Relaxed surfaces of Y3S4 (I4/mmm)

Miller indices refer to the conventional cell with roughly a = 5.5 Å, c = 11.0 Å. A slab's termination, or an adsorbate's site, needn't be the most stable one. Unless it was free, the lattice is the bulk crystal's, which may come from another functional.

A (100) slab (16 S and 12 Y atoms), relaxed in r2SCAN:
28
Lattice="5.5041 0 0 0 10.9517 0 0 0 23.5562" pbc="T T F"
S 2.752 0 7.283
S 0 2.668 7.601
S 0 8.284 7.601
Y 2.752 2.834 7.748
S 2.752 5.476 7.668
Y 2.752 8.118 7.748
Y 0 0 7.834
S 0 0 10.408
S 2.752 2.729 10.383
Y 0 2.776 10.413
S 0 5.476 10.442
Y 2.752 5.476 10.392
Y 0 8.176 10.413
S 2.752 8.223 10.383
S 2.752 0 13.114
Y 2.752 2.7 13.143
S 2.752 5.476 13.148
Y 2.752 8.251 13.143
Y 0 0 13.164
S 0 2.747 13.173
S 0 8.205 13.173
Y 2.752 5.476 15.722
Y 0 2.642 15.808
Y 0 8.31 15.808
S 0 0 15.888
S 2.752 2.808 15.956
S 2.752 8.144 15.956
S 0 5.476 16.273

A (001) slab (12 S and 9 Y atoms), relaxed in r2SCAN with the first 7 atoms held:
21
Lattice="5.5041 0 0 0 5.5041 0 0 0 29.0004" pbc="T T F"
S 0 0 13.147
Y 2.752 0 13.137
Y 0 2.752 13.137
S 2.752 2.752 13.126
Y 0 0 15.875
S 2.752 0 15.875
S 0 2.752 15.875
S 0 0 7.295
S 2.752 2.752 7.549
Y 2.752 0 7.834
Y 0 2.752 7.834
S 2.752 0 10.415
S 0 2.752 10.415
Y 2.752 2.752 10.386
S 0 0 18.557
Y 2.752 0 18.679
Y 0 2.752 18.679
S 2.752 2.752 18.739
S 2.752 0 21.302
S 0 2.752 21.302
Y 2.752 2.752 21.419

A (100) slab (12 S and 9 Y atoms), relaxed in RPBE with the first 14 atoms held:
21
Lattice="5.5603 0 0 0 11.0535 0 0 0 20.8603" pbc="T T F"
S 2.78 0 6.026
S 0 2.672 6.338
S 0 8.382 6.338
S 2.78 5.527 6.414
Y 2.78 2.871 6.517
Y 2.78 8.182 6.517
Y 0 0 6.558
S 0 0 9.18
S 2.78 2.746 9.18
Y 0 2.852 9.18
S 0 5.527 9.18
Y 2.78 5.527 9.18
Y 0 8.201 9.18
S 2.78 8.307 9.18
Y 5.549 0 11.801
Y 2.779 2.87 11.844
Y 2.783 8.176 11.843
S 2.776 5.523 11.941
S 5.559 2.667 12.023
S 0 8.387 12.022
S 2.775 0.001 12.341

A (100) slab with CO added as an adsorbate (1 C, 1 O, 12 S and 9 Y atoms), relaxed in RPBE with the first 14 atoms held:
23
Lattice="5.5603 0 0 0 11.0535 0 0 0 20.8603" pbc="T T F"
S 2.78 0 6.026
S 0 2.672 6.338
S 0 8.382 6.338
S 2.78 5.527 6.414
Y 2.78 2.871 6.517
Y 2.78 8.182 6.517
Y 0 0 6.558
S 0 0 9.18
S 2.78 2.746 9.18
Y 0 2.852 9.18
S 0 5.527 9.18
Y 2.78 5.527 9.18
Y 0 8.201 9.18
S 2.78 8.307 9.18
Y 0 0.004 11.808
Y 2.78 8.207 11.848
Y 2.779 2.9 11.94
S 2.78 5.573 11.929
S 0 2.668 11.992
S 0 8.388 12.012
S 2.78 11.033 12.323
C 2.778 3.232 14.455
O 2.777 3.453 15.581

A (100) slab with CO added as an adsorbate (1 C, 1 O, 12 S and 9 Y atoms), relaxed in RPBE with the first 14 atoms held:
23
Lattice="5.5603 0 0 0 11.0535 0 0 0 20.8603" pbc="T T F"
S 2.78 0 6.026
S 0 2.672 6.338
S 0 8.382 6.338
S 2.78 5.527 6.414
Y 2.78 2.871 6.517
Y 2.78 8.182 6.517
Y 0 0 6.558
S 0 0 9.18
S 2.78 2.746 9.18
Y 0 2.852 9.18
S 0 5.527 9.18
Y 2.78 5.527 9.18
Y 0 8.201 9.18
S 2.78 8.307 9.18
Y 0 0.004 11.797
Y 2.78 2.86 11.839
S 2.78 5.509 11.935
Y 2.78 8.165 11.881
S 0 2.671 12.025
S 0 8.387 12.008
S 2.78 0.012 12.324
O 2.78 8.022 14.648
C 2.78 7.874 15.784
